Relaxed structures: I4/mmm Sr2TiO4(001) on I4/mmm BaO2(001)

1 cell of Sr2TiO4(001) on 1 of BaO2(001), with [100] along [100]; the film is strained by −2.3% and −2.3% in the plane and +1.8% along its normal. The learned potential PET-MAD placed the film on the substrate, for up to three pairs of terminations. DFT then relaxed up to 6 Å on each side of the interface, with the rest of the substrate held and the rest of the film rigid, and the same atoms of each slab alone.

The interface (6 Ba, 24 O, 6 Sr and 3 Ti atoms), relaxed in r2SCAN+rVV10:
39
Lattice="3.7904 0 0 0 3.7904 0 0 0 51.2" pbc="T T F"
O 3.787 3.781 6.863
Ba 1.89 1.881 7.622
O 3.784 3.783 8.357
O 1.892 1.896 10.26
Ba 3.787 3.784 11.002
O 1.895 1.895 11.739
O 0 0 13.655
Ba 1.895 1.895 14.4
O 0 0 15.145
O 1.895 1.895 17.062
Ba 0 0 17.807
O 1.895 1.895 18.552
O 0 0 20.468
Ba 1.895 1.893 21.206
O 0.002 0.001 21.951
O 1.897 1.897 23.865
Ba 0.002 0.001 24.651
O 1.899 1.897 25.331
O 0.003 0.002 27.525
Sr 1.896 1.896 27.714
Ti 0.001 0.001 29.534
O 1.898 0.002 29.547
O 0.004 1.897 29.547
Sr 1.897 1.896 31.425
O 0.003 0.002 31.56
O 1.898 1.896 33.907
Sr 0.003 0.001 34.047
O 1.898 0.001 35.928
O 0.003 1.896 35.929
Ti 1.898 1.896 35.928
Sr 0.003 0.001 37.809
O 1.898 1.896 37.95
O 3.79 0.002 40.304
Sr 1.898 1.898 40.441
Ti 0.002 0.003 42.341
O 1.895 0 42.328
O 3.789 1.896 42.328
Sr 1.9 1.9 44.17
O 3.789 0 44.312

The strained slab of I4/mmm Sr2TiO4(001) alone (12 O, 6 Sr and 3 Ti atoms), relaxed in r2SCAN+rVV10:
21
Lattice="3.7904 0 0 0 3.7904 0 0 0 30.24" pbc="T T F"
O 0.004 0 6.741
Sr 1.899 1.896 6.886
Ti 0.004 0.001 8.717
O 1.9 0 8.727
O 0.005 1.896 8.727
Sr 1.9 1.896 10.618
O 0.005 0.001 10.752
O 1.901 1.895 13.099
Sr 0.006 0 13.239
O 1.9 0 15.12
O 0.006 1.894 15.121
Ti 1.901 1.895 15.12
Sr 0.006 0 17.001
O 1.901 1.895 17.141
O 0.002 0.001 19.496
Sr 1.901 1.897 19.633
Ti 0.004 0.002 21.533
O 0.001 1.895 21.52
O 1.897 3.79 21.52
Sr 1.902 1.899 23.362
O 0.001 3.789 23.504
